Relaxed structures from a DFT study of interstitial H near the interface of amorphous HfO2 on amorphous Al2O3

They can include metastable forms and reference structures, such as a clean host or a free molecule. Learned potentials proposed many of the starting structures, and made any amorphous part.

A periodic cell (Al52HHf40O158, charge +1), relaxed in r2SCAN:
251
Lattice="11 0 0 0 11 0 0 0 23.3476" pbc="T T T"
Al 3.316 7.175 0.007
O 0.771 4.545 0.142
Hf 0.056 6.574 0.248
Hf 1.208 9.512 0.336
O 2.43 0.184 0.506
Hf 4.619 2.37 0.462
O 9.742 3.087 0.517
O 3.767 5.461 0.513
O 7.121 7.238 0.655
Hf 4.537 10.019 0.921
Hf 8.341 1.8 0.952
Hf 8.067 8.931 1.117
O 1.765 7.615 1.152
O 10.056 8.232 1.169
O 4.457 7.846 1.293
O 8.738 10.968 1.509
O 7.517 4.925 1.551
O 0.997 1.934 1.687
Hf 5.379 5.868 1.837
O 6.349 9.9 1.761
O 5.123 3.762 1.904
O 4.378 1.192 1.976
O 10.214 5.651 2.016
Hf 0.12 3.792 2.152
O 0.926 9.848 2.357
O 7.076 1.749 2.584
O 3.482 9.951 2.605
Hf 2.352 0.717 2.76
O 1.7 4.418 3.027
Hf 2.911 8.021 3.049
Hf 10.682 8.321 3.163
O 8.415 9.034 3.186
Hf 8.445 5.248 3.306
O 3.926 6.306 3.299
Hf 7.369 10.887 3.435
O 9.556 3.448 3.487
O 6.632 6.454 3.452
Hf 5.305 2.641 3.658
O 1.205 7.172 3.684
O 3.504 1.823 4.13
O 9.421 6.95 4.177
O 7.107 3.952 4.322
O 1.27 0.861 4.445
O 8.976 0.554 4.486
O 4.52 4.241 4.576
Hf 2.607 5.186 4.607
Hf 7.455 7.908 4.743
O 6.345 9.734 4.742
O 3.199 8.568 4.925
O 10.772 9.151 4.975
O 6.47 1.52 5.093
Hf 8.407 2.507 5.056
Hf 10.78 0.101 5.493
O 1.915 3.524 5.556
Hf 5.703 5.536 5.668
O 7.728 6.041 5.763
O 5.729 7.564 5.831
O 1.303 6.052 6.04
Hf 4.619 9.271 6.032
O 4.18 0.256 6.069
Hf 2.637 1.632 6.099
O 10.033 5.068 6.116
Hf 10.502 7.17 6.098
O 10.286 2.085 6.18
O 8.575 8.594 6.222
O 3.792 5.87 6.449
O 1.418 0.014 6.829
O 8.076 3.163 6.904
O 4.358 2.812 6.983
Hf 0.625 4.116 7
Hf 5.644 1.223 7.194
O 0.896 8.201 7.317
O 9.899 10.617 7.406
O 7.723 0.81 7.484
O 6.261 5.004 7.54
Hf 8.411 5.096 7.496
Hf 7.92 9.822 7.587
Hf 2.525 6.946 7.666
O 5.877 10.098 7.683
O 1.602 2.424 7.82
O 3.684 8.684 7.836
O 9.576 6.908 7.863
Hf 9.416 1.788 8.089
O 10.054 3.796 8.413
O 1.486 5.314 8.393
Hf 0.641 9.932 8.368
O 3.861 0.773 8.639
Hf 4.871 4.016 8.645
O 5.994 2.335 8.929
O 4.108 5.891 9.297
O 10.986 0.816 9.365
O 8.387 9.238 9.377
Hf 4.275 9.914 9.421
O 8.361 5.468 9.544
Hf 2.209 1.648 9.603
O 3.164 3.509 9.679
O 2.119 10.336 9.746
O 2.192 7.3 9.906
Hf 9.419 7.321 9.873
O 10.975 8.684 9.919
O 8.838 2.171 9.989
O 5.79 8.441 10.011
Hf 2.163 5.23 10.291
O 5.848 10.93 10.415
Hf 9.568 4.041 10.523
O 0.763 3.787 10.555
O 5.609 3.974 10.785
Hf 5.613 1.876 10.884
Hf 4.544 7.116 10.864
O 10.518 6.042 11.01
Hf 7.241 9.595 11.072
O 3.72 1.491 11.225
O 3.627 8.931 11.222
Hf 10.187 0.827 11.293
Hf 1.512 8.874 11.346
O 8.364 7.855 11.498
O 1.284 1.442 11.575
O 8.238 0.264 11.771
O 3.197 5.949 12
O 6.134 6.475 12.031
O 10.154 2.68 12.112
O 8.24 4.421 12.054
Al 6.505 4.729 12.063
O 10.981 10.108 12.106
Al 0.863 3.164 12.221
Al 2.746 1.205 12.713
O 6.479 2.082 12.704
Al 10.734 6.264 12.771
O 1.106 7.442 12.825
Al 7.475 7.313 12.979
O 6.822 9.079 13.003
O 0.627 4.761 13.099
O 2.128 10.46 13.221
Al 8.126 1.322 13.334
O 2.241 2.903 13.352
O 4.266 0.634 13.617
O 9.058 6.323 13.569
Al 2.731 6.61 13.618
O 9.82 0.718 13.69
O 6.567 4.566 13.861
Al 0.337 10.662 13.876
Al 8.36 4.529 13.98
O 3.539 8.194 13.993
Al 5.63 1.541 14.191
O 8.63 2.798 14.306
Al 3.585 10.021 14.254
O 7.019 0.467 14.535
O 4.359 5.848 14.48
Al 1.515 4.093 14.664
O 6.741 7.286 14.744
Al 6.826 9.701 14.668
O 0.864 1.199 14.888
Al 10.221 2.107 14.918
Al 4.885 7.515 15.011
Al 5.368 4.59 15.132
O 1.934 5.847 15.063
O 10.818 9.632 15.22
O 5.172 9.496 15.306
O 5.225 2.768 15.422
O 10.833 3.802 15.351
O 8.216 9.168 15.626
O 8.416 5.188 15.804
O 3.105 10.853 15.768
Al 8.201 7.29 15.885
Al 2.194 1.364 16.026
O 2.411 3.214 15.974
O 9.972 7.066 16.21
O 9.656 1.207 16.334
Al 10.247 5.18 16.43
Al 9.315 10.409 16.357
Al 0.042 8.445 16.505
O 4.284 7.322 16.675
Al 2.286 6.272 16.795
O 5.843 4.889 16.879
Al 4.337 10.314 17.003
O 1.614 7.924 17.149
Al 5.519 2.381 17.194
Al 7.626 4.677 17.342
O 0.736 5.499 17.343
O 5.34 0.701 17.448
O 7.255 2.857 17.399
O 7.349 7.166 17.483
Al 8.53 1.66 17.576
O 10.331 9.681 17.645
O 8.016 10.986 17.622
O 2.496 1.568 17.737
Al 2.53 3.406 17.762
Al 5.602 7.623 17.794
O 3.185 5.185 17.904
O 9.599 4.394 17.951
O 5.488 9.327 18.024
O 2.936 10.084 18.184
O 4.406 3.175 18.425
Al 4.894 5.001 18.436
Al 2.102 8.669 18.677
Al 6.8 10.313 18.666
O 1.181 3.545 18.952
Al 0.175 5.041 19.014
O 7.622 5.143 19.089
Al 2.67 0.518 19.23
O 9.158 2.054 19.151
O 5.323 6.601 19.17
Al 10.675 10.38 19.241
Al 7.983 7.015 19.274
O 0.841 0.644 19.533
O 9.692 6.959 19.533
O 7.582 8.907 19.507
Al 8.835 3.853 19.582
O 0.685 9.011 19.692
O 3.06 7.928 19.926
O 1.095 6.275 19.954
O 6.699 0.46 20.119
Al 0.991 2.305 20.194
O 2.746 1.986 20.299
O 5.345 4.475 20.25
Al 3.95 3.229 20.361
O 9.452 10.791 20.434
Al 8.287 1.28 20.544
O 10.277 4.25 20.543
Al 10.993 7.584 20.466
O 3.774 10.65 20.518
Al 2.675 6.329 20.755
O 7.848 3.047 20.863
Al 5.715 6.135 20.974
O 7.251 7.017 21.029
O 2.978 4.554 21.105
Al 3.972 8.899 21.129
Al 5.255 0.323 21.237
Al 7.228 8.764 21.22
O 5.067 2.309 21.421
Al 6.364 3.571 21.515
O 5.64 9.411 21.596
O 4.324 6.993 21.71
O 0.474 2.424 21.903
O 0.069 8.127 22.183
Al 9.534 10.631 22.18
Al 10.401 3.898 22.344
O 8.457 1.026 22.366
O 6.393 5.084 22.415
O 1.944 6.379 22.407
O 8.366 9.324 22.468
O 9.456 5.554 22.717
H 6.691 1.74 22.757
O 3.118 8.988 22.767
Al 2.503 4.605 22.881
O 0.073 10.986 22.92
O 5.204 0.485 23.018
O 6.696 2.599 23.229
O 2.788 2.833 23.23
Al 1.318 1.551 23.283
Al 7.791 5.732 23.319

A periodic cell (Al52HHf40O158, net moment 1 μB), relaxed in r2SCAN:
251
Lattice="11 0 0 0 11 0 0 0 23.3476" pbc="T T T"
O 0.774 4.544 0.13
Hf 0.045 6.577 0.206
Hf 1.314 9.455 0.414
Hf 4.622 2.376 0.459
O 9.768 3.066 0.528
O 3.768 5.457 0.493
O 2.499 0.185 0.614
O 7.144 7.227 0.635
Hf 8.36 1.792 0.964
Hf 4.422 10.016 0.985
O 1.75 7.495 1.135
Hf 8.051 8.93 1.124
O 10.095 8.26 1.169
O 4.435 7.862 1.284
O 8.755 10.965 1.535
O 7.535 4.897 1.55
O 1.011 1.929 1.715
O 6.346 9.905 1.745
O 5.134 3.794 1.884
Hf 5.307 5.889 1.886
O 4.412 1.294 2.03
O 10.216 5.671 2.025
Hf 0.131 3.795 2.145
O 1.084 9.699 2.477
O 7.11 1.766 2.615
Hf 2.423 0.751 2.832
O 3.671 10.086 2.87
O 1.714 4.402 3.022
Hf 2.848 8.165 2.962
Hf 10.691 8.215 3.163
O 8.395 9.011 3.185
Hf 8.437 5.238 3.288
O 3.875 6.383 3.275
Hf 7.344 10.872 3.41
O 9.561 3.448 3.485
O 6.628 6.455 3.455
Hf 5.305 2.691 3.652
O 1.222 7.097 3.691
O 3.5 1.903 4.173
O 9.397 6.932 4.203
O 7.108 3.962 4.324
O 8.952 0.533 4.494
O 1.267 0.879 4.468
O 4.513 4.321 4.523
Hf 2.559 5.309 4.56
Hf 7.431 7.912 4.747
O 6.336 9.747 4.753
O 3.134 8.529 4.944
Hf 8.397 2.495 5.037
O 10.763 9.122 4.962
O 6.436 1.551 5.111
Hf 10.767 0.08 5.481
O 1.905 3.596 5.561
Hf 5.67 5.561 5.68
O 7.691 6.07 5.803
O 5.689 7.584 5.818
Hf 4.559 9.291 5.977
O 4.135 0.281 6.073
Hf 2.606 1.689 6.103
O 10.013 5.093 6.128
O 1.273 6.098 6.065
Hf 10.468 7.2 6.119
O 10.267 2.075 6.164
O 8.558 8.607 6.226
O 3.765 5.879 6.463
O 1.393 0.038 6.843
O 8.072 3.171 6.891
O 4.335 2.839 6.976
Hf 0.619 4.162 6.996
Hf 5.624 1.238 7.166
O 0.864 8.226 7.34
O 9.877 10.624 7.401
O 7.702 0.822 7.479
Hf 8.388 5.102 7.497
O 6.239 5.009 7.554
Hf 7.885 9.835 7.581
Hf 2.508 6.975 7.657
O 5.844 10.122 7.676
O 1.579 2.459 7.825
O 3.662 8.709 7.822
O 9.545 6.924 7.879
Hf 9.4 1.801 8.066
O 10.041 3.804 8.409
O 1.464 5.351 8.409
Hf 0.621 9.956 8.371
O 3.834 0.799 8.646
Hf 4.847 4.027 8.637
O 5.971 2.345 8.916
O 4.087 5.903 9.3
O 10.973 0.833 9.363
O 8.371 9.254 9.374
Hf 4.26 9.934 9.398
Hf 2.189 1.668 9.601
O 8.351 5.473 9.552
O 3.146 3.526 9.69
O 2.105 10.349 9.751
O 2.199 7.325 9.93
Hf 9.414 7.335 9.877
O 10.964 8.695 9.931
O 8.825 2.177 9.981
O 5.776 8.45 9.999
Hf 2.146 5.247 10.296
O 5.835 10.941 10.409
O 0.752 3.787 10.55
Hf 9.56 4.043 10.508
O 5.601 3.984 10.779
Hf 5.598 1.888 10.871
Hf 4.521 7.138 10.858
O 10.522 6.05 11.004
Hf 7.222 9.601 11.064
O 3.709 1.504 11.229
O 3.627 8.96 11.226
Hf 10.17 0.833 11.283
Hf 1.51 8.892 11.348
O 8.353 7.866 11.499
O 1.269 1.444 11.575
O 8.226 0.268 11.766
O 8.234 4.427 12.044
Al 6.502 4.748 12.044
O 3.194 5.953 12.007
O 6.121 6.491 12.021
O 10.14 2.681 12.108
O 10.963 10.115 12.106
Al 0.848 3.165 12.215
Al 2.733 1.207 12.708
O 6.464 2.081 12.695
Al 10.732 6.269 12.766
O 1.103 7.448 12.831
Al 7.464 7.321 12.976
O 6.811 9.087 13.003
O 0.619 4.763 13.092
O 2.117 10.455 13.205
Al 8.111 1.327 13.324
O 2.227 2.903 13.346
O 4.245 0.64 13.629
O 9.055 6.327 13.561
Al 2.73 6.613 13.622
O 9.803 0.717 13.69
O 6.566 4.588 13.842
Al 0.324 10.663 13.868
Al 8.355 4.532 13.961
O 3.534 8.197 13.999
Al 5.617 1.545 14.186
Al 3.569 10.019 14.248
O 8.618 2.801 14.299
O 7.01 0.473 14.528
O 4.356 5.865 14.492
Al 1.51 4.078 14.657
O 6.743 7.287 14.742
Al 6.827 9.71 14.666
O 0.855 1.191 14.88
Al 10.207 2.1 14.912
Al 4.889 7.53 15.02
Al 5.378 4.609 15.121
O 1.929 5.83 15.056
O 10.814 9.627 15.214
O 10.826 3.79 15.335
O 5.174 9.5 15.303
O 5.222 2.8 15.387
O 8.218 9.166 15.618
O 8.413 5.183 15.792
O 3.072 10.811 15.764
Al 8.204 7.282 15.878
Al 2.188 1.338 16.023
O 2.401 3.194 15.969
O 9.977 7.056 16.196
O 9.643 1.198 16.329
Al 10.234 5.157 16.417
Al 9.321 10.399 16.353
Al 0.045 8.437 16.496
O 4.329 7.354 16.69
Al 2.248 6.238 16.79
O 5.859 4.877 16.872
Al 4.359 10.297 16.984
O 1.619 7.904 17.126
Al 5.509 2.397 17.155
O 5.292 0.73 17.332
Al 7.643 4.642 17.337
O 0.715 5.473 17.334
O 7.251 2.833 17.39
O 7.377 7.162 17.489
Al 8.522 1.637 17.582
O 10.342 9.674 17.641
O 8.021 10.961 17.625
O 2.482 1.547 17.731
Al 2.529 3.384 17.76
Al 5.638 7.635 17.81
O 9.584 4.338 17.919
O 3.188 5.179 17.876
O 5.547 9.348 18.045
O 2.965 10.061 18.171
O 4.398 3.171 18.402
Al 4.897 4.997 18.419
Al 2.132 8.642 18.652
Al 6.897 10.241 18.729
O 1.179 3.531 18.948
Al 0.163 5.036 19.016
O 7.641 5.109 19.085
Al 2.695 0.498 19.222
O 9.169 2.016 19.151
O 5.353 6.583 19.164
Al 10.708 10.357 19.246
Al 8.029 6.961 19.272
O 0.87 0.62 19.541
O 9.753 6.847 19.467
O 7.693 8.854 19.529
Al 8.85 3.813 19.578
O 0.708 8.97 19.661
O 1.145 6.251 19.91
O 3.105 7.899 19.884
O 6.749 0.426 20.132
Al 1.015 2.288 20.199
O 5.374 4.445 20.226
O 2.769 1.973 20.281
Al 3.979 3.206 20.347
Al 0.02 7.536 20.426
O 10.289 4.229 20.534
O 3.799 10.636 20.496
O 9.508 10.764 20.461
Al 8.335 1.245 20.576
Al 2.713 6.308 20.729
O 7.884 3.014 20.874
Al 5.745 6.099 20.967
O 7.29 6.975 21.022
O 3.009 4.531 21.088
Al 4.004 8.876 21.095
Al 5.277 0.284 21.245
Al 7.281 8.722 21.241
O 5.098 2.274 21.392
Al 6.389 3.529 21.504
O 5.682 9.383 21.515
O 4.353 6.964 21.688
O 0.492 2.408 21.906
O 0.006 8.06 22.126
Al 9.622 10.602 22.217
Al 10.408 3.876 22.345
O 8.533 1.002 22.387
O 6.408 5.041 22.396
O 1.955 6.364 22.359
O 8.398 9.324 22.481
O 9.441 5.501 22.715
O 3.111 8.956 22.683
H 6.649 1.666 22.799
Al 2.503 4.597 22.861
O 5.16 0.456 23.024
O 0.169 10.975 22.962
O 6.705 2.546 23.228
O 2.791 2.822 23.222
Al 1.321 1.515 23.318
Al 7.784 5.7 23.326
Al 3.316 7.164 23.325

A periodic cell (Al52HHf40O158, net moment 1 μB), relaxed in r2SCAN:
251
Lattice="11 0 0 0 11 0 0 0 23.3476" pbc="T T T"
O 6.819 2.579 0.022
O 0.849 4.505 0.092
Al 7.916 5.554 0.139
Hf 0.135 6.549 0.18
Hf 1.2 9.473 0.335
O 9.784 3.064 0.387
O 2.434 0.131 0.536
Hf 4.784 2.281 0.471
O 3.81 5.431 0.514
O 7.288 7.098 0.748
Hf 4.537 9.976 0.932
Hf 8.098 8.838 1.044
O 1.809 7.572 1.137
O 10.164 8.321 1.073
O 4.481 7.809 1.31
O 8.521 0.369 1.542
Hf 8.262 2.401 1.459
O 1.06 1.954 1.653
O 7.71 4.643 1.67
O 6.4 9.793 1.65
Hf 5.322 5.797 1.926
O 4.45 1.149 2.018
O 5.119 3.742 1.988
Hf 0.15 3.824 2.045
O 10.416 5.8 2.013
O 1.002 9.733 2.382
O 3.532 9.946 2.646
Hf 2.324 0.68 2.76
O 7.01 1.844 3.021
O 1.685 4.359 3.04
Hf 2.915 8.037 3.046
Hf 10.708 8.126 3.089
O 8.491 9.007 3.071
O 9.443 3.237 3.159
O 3.921 6.303 3.33
Hf 7.42 10.865 3.267
O 6.639 6.427 3.432
Hf 8.442 5.156 3.643
O 1.283 7.066 3.709
Hf 5.178 2.649 3.788
O 3.384 1.796 4.147
O 9.429 6.942 4.219
O 1.161 0.826 4.396
O 6.868 4 4.431
O 8.852 0.481 4.554
O 4.356 4.255 4.642
Hf 2.501 5.236 4.61
O 6.305 9.741 4.605
Hf 7.424 7.941 4.676
O 3.17 8.565 4.933
O 10.779 9.086 4.892
Hf 8.235 2.497 5.073
Hf 10.688 0.051 5.444
O 6.257 1.69 5.387
O 1.814 3.551 5.566
Hf 5.635 5.553 5.636
O 7.703 6.036 5.701
O 5.725 7.593 5.796
Hf 4.605 9.309 5.99
O 4.071 0.261 6.115
Hf 2.528 1.643 6.1
O 10.191 2.056 6.149
O 9.996 5.097 6.096
O 1.245 6.091 6.088
Hf 10.466 7.233 6.112
O 8.528 8.632 6.167
O 3.743 5.92 6.463
O 1.338 0.036 6.809
O 8.048 3.168 6.959
Hf 0.579 4.16 7.026
O 4.212 2.835 7.06
Hf 5.557 1.241 7.261
O 0.858 8.244 7.329
O 9.849 10.612 7.398
O 6.213 5.036 7.509
Hf 8.366 5.099 7.476
O 7.659 0.815 7.604
Hf 7.877 9.835 7.576
Hf 2.492 6.984 7.673
O 5.835 10.093 7.652
O 1.524 2.44 7.842
O 3.657 8.709 7.823
O 9.507 6.946 7.852
Hf 9.378 1.801 8.058
O 10.019 3.825 8.411
O 1.457 5.344 8.416
Hf 0.6 9.972 8.37
Hf 4.803 4.054 8.62
O 3.82 0.786 8.691
O 5.946 2.411 8.947
O 4.065 5.926 9.3
O 10.959 0.823 9.37
O 8.344 9.233 9.362
Hf 4.242 9.914 9.416
O 8.337 5.477 9.536
Hf 2.175 1.684 9.617
O 3.125 3.541 9.711
O 2.089 10.339 9.754
O 2.15 7.328 9.921
Hf 9.395 7.336 9.862
O 10.936 8.703 9.912
O 8.837 2.187 10.001
O 5.768 8.454 10.009
Hf 2.113 5.259 10.309
O 5.829 10.957 10.397
O 0.732 3.783 10.547
Hf 9.545 4.048 10.511
O 5.56 4.003 10.828
Hf 5.578 1.911 10.884
Hf 4.535 7.122 10.871
O 10.518 6.058 10.997
Hf 7.216 9.614 11.057
O 3.696 1.514 11.242
O 3.617 8.937 11.223
Hf 10.166 0.847 11.289
Hf 1.494 8.887 11.328
O 8.352 7.875 11.491
O 1.261 1.452 11.588
O 8.229 0.266 11.772
O 3.187 5.965 12.001
O 6.127 6.491 12.038
O 10.139 2.697 12.129
O 8.23 4.441 12.055
Al 6.492 4.746 12.076
O 10.966 10.114 12.093
Al 0.846 3.179 12.219
Al 2.728 1.213 12.719
O 6.474 2.079 12.701
Al 10.73 6.282 12.759
O 1.1 7.456 12.832
Al 7.473 7.33 12.968
O 6.806 9.09 12.991
O 0.636 4.785 13.084
O 2.13 10.447 13.191
Al 8.122 1.322 13.331
O 2.238 2.923 13.339
O 4.252 0.638 13.623
O 9.059 6.348 13.562
Al 2.717 6.619 13.609
O 9.825 0.715 13.678
Al 0.346 10.654 13.848
O 6.577 4.568 13.869
Al 8.368 4.527 13.967
O 3.545 8.186 13.987
Al 5.628 1.533 14.183
Al 3.581 10.01 14.229
O 8.636 2.795 14.307
O 7.02 0.461 14.53
O 4.372 5.84 14.472
Al 1.543 4.089 14.656
O 6.753 7.29 14.733
Al 6.841 9.692 14.661
O 0.899 1.191 14.85
Al 10.246 2.105 14.882
Al 4.897 7.504 14.997
Al 5.377 4.584 15.135
O 1.958 5.836 15.057
O 10.854 9.614 15.196
O 10.861 3.792 15.323
O 5.182 9.482 15.288
O 5.227 2.764 15.411
O 8.255 9.152 15.585
O 8.459 5.189 15.775
Al 8.243 7.268 15.847
O 3.1 10.81 15.753
Al 2.223 1.343 16.01
O 2.432 3.195 15.967
O 10.021 7.055 16.191
O 9.71 1.181 16.291
Al 9.366 10.384 16.319
Al 10.299 5.174 16.413
Al 0.098 8.429 16.488
O 4.298 7.301 16.665
Al 2.357 6.247 16.789
O 5.883 4.888 16.864
Al 4.377 10.269 16.956
O 1.665 7.9 17.134
Al 5.557 2.346 17.166
O 7.29 2.837 17.326
Al 7.665 4.658 17.299
O 0.796 5.474 17.325
O 5.376 0.663 17.375
O 7.391 7.141 17.45
Al 8.559 1.641 17.497
O 10.386 9.676 17.615
O 8.05 10.966 17.559
O 2.58 1.542 17.715
Al 2.604 3.379 17.759
Al 5.636 7.568 17.78
O 9.652 4.374 17.914
O 3.259 5.143 17.89
O 5.54 9.28 17.975
O 3.007 10.048 18.163
O 4.501 3.144 18.428
Al 4.975 4.952 18.461
Al 6.849 10.267 18.608
Al 2.178 8.634 18.66
O 1.243 3.51 18.933
Al 0.232 5.007 18.991
O 7.668 5.113 19.038
O 9.194 2.042 19.059
Al 2.775 0.484 19.21
O 5.368 6.554 19.167
Al 8.045 6.98 19.231
Al 10.764 10.366 19.207
O 7.671 8.89 19.448
O 0.945 0.614 19.517
Al 8.878 3.833 19.544
O 9.762 6.913 19.477
O 0.749 8.979 19.645
O 1.171 6.237 19.927
O 3.128 7.898 19.921
O 6.722 0.429 20.025
Al 1.118 2.269 20.175
O 2.869 1.962 20.262
O 5.457 4.422 20.305
Al 8.309 1.247 20.399
Al 4.089 3.192 20.395
Al 0.06 7.548 20.412
O 9.531 10.789 20.379
O 10.324 4.23 20.501
O 3.847 10.614 20.499
Al 2.756 6.29 20.737
O 7.913 3.007 20.817
Al 5.816 6.065 21.011
O 7.313 6.994 20.961
O 3.06 4.513 21.085
Al 4.044 8.867 21.126
Al 5.33 0.296 21.235
Al 7.299 8.732 21.152
O 5.183 2.247 21.455
O 5.723 9.378 21.541
Al 6.513 3.456 21.686
O 4.409 6.953 21.712
O 0.588 2.399 21.866
O 0.137 8.094 22.116
Al 9.576 10.615 22.134
O 8.43 0.944 22.174
Al 10.469 3.856 22.28
O 2.02 6.342 22.38
O 8.425 9.291 22.421
O 6.531 5.049 22.468
H 7.701 1.286 22.725
O 9.525 5.511 22.721
O 3.168 8.955 22.759
Al 2.596 4.543 22.861
O 0.086 10.958 22.912
O 5.162 0.394 23.008
O 2.924 2.782 23.214
Al 1.41 1.546 23.274
Al 3.37 7.145 23.345
